Relaxed point defects in Sr2AuGe2 (C2/m)

Each is one defect in a periodic cell, named by the atoms that it adds and removes. Nearby atoms may have rearranged, and its site needn't be the most stable one. Unless it was free, the lattice is the bulk crystal's, which may come from another functional.

One interstitial Zn atom (Au14Ge28Sr28Zn), relaxed in r2SCAN with the lattice free:
71
Lattice="11.6051 0.0356 0.0726 -16.8623 -0.0688 10.1166 51.0824 -15.6912 -20.0969" pbc="T T T"
Ge 50.254 -15.673 -19.247
Sr 58.611 -15.663 -18.485
Ge 53.588 -15.656 -16.051
Sr 44.364 -13.444 -16.05
Ge 47.785 -13.421 -16.08
Sr 50.182 -15.668 -16.031
Sr 46.849 -15.673 -13.957
Sr 41.033 -13.445 -13.982
Ge 43.425 -15.685 -13.914
Ge 49.231 -13.427 -13.887
Ge 43.421 -11.197 -13.913
Sr 46.827 -11.185 -13.93
Au 41.767 -15.705 -11.798
Au 35.963 -13.475 -11.826
Au 41.765 -11.179 -11.799
Sr 44.201 -13.444 -11.45
Sr 38.396 -11.203 -11.487
Ge 35.151 -11.212 -10.787
Ge 29.359 -8.964 -10.831
Ge 46.779 -15.707 -10.718
Ge 40.971 -13.45 -10.739
Ge 27.546 -9.022 -9.168
Ge 39.167 -13.487 -9.105
Ge 33.365 -11.201 -9.138
Sr 24.322 -8.958 -8.504
Sr 35.942 -13.483 -8.397
Sr 30.136 -11.243 -8.432
Au 32.579 -13.477 -8.102
Au 26.752 -11.271 -8.125
Au 32.587 -8.936 -8.071
Sr 29.907 -7.003 -8.13
Au 26.74 -6.72 -8.123
Ge 25.105 -11.274 -6.003
Ge 25.125 -6.717 -6.023
Sr 33.307 -11.24 -5.897
Sr 27.459 -9.034 -5.912
Ge 30.941 -9.021 -5.906
Sr 21.748 -6.773 -5.917
Sr 12.601 -4.473 -4.035
Sr 24.18 -9.011 -3.894
Ge 14.984 -6.74 -3.943
Sr 18.435 -6.741 -3.93
Ge 20.846 -4.45 -3.864
Ge 20.763 -9.039 -3.82
Au 13.271 -6.813 -1.892
Sr 16.054 -4.274 -1.862
Au 13.341 -2.198 -1.857
Au 19.221 -4.452 -1.788
Au 19.082 -9.002 -1.713
Sr 9.99 -2.214 -1.451
Sr 15.733 -8.916 -1.371
Sr 9.955 -6.796 -1.432
Ge 12.41 -4.474 -0.871
Ge 6.747 -2.213 -0.793
Ge 18.3 -6.702 -0.714
Au 14.49 -5.331 0.248
Ge 10.7 -4.509 0.923
Ge 4.973 -2.273 0.929
Ge 16.576 -6.672 1.093
Sr 1.704 -2.318 1.52
Sr 7.531 -4.485 1.589
Au 4.162 0 1.932
Au 9.969 -2.214 1.958
Zn 4.254 -4.446 2.1
Ge -3.309 -2.237 3.996
Sr -0.939 -4.523 4.051
Ge 2.554 -4.522 4.054
Sr 4.921 -2.189 4.168
Ge -1.863 -2.231 6.138
Sr 1.623 -2.218 6.138
Sr -12.673 -0.055 8.615
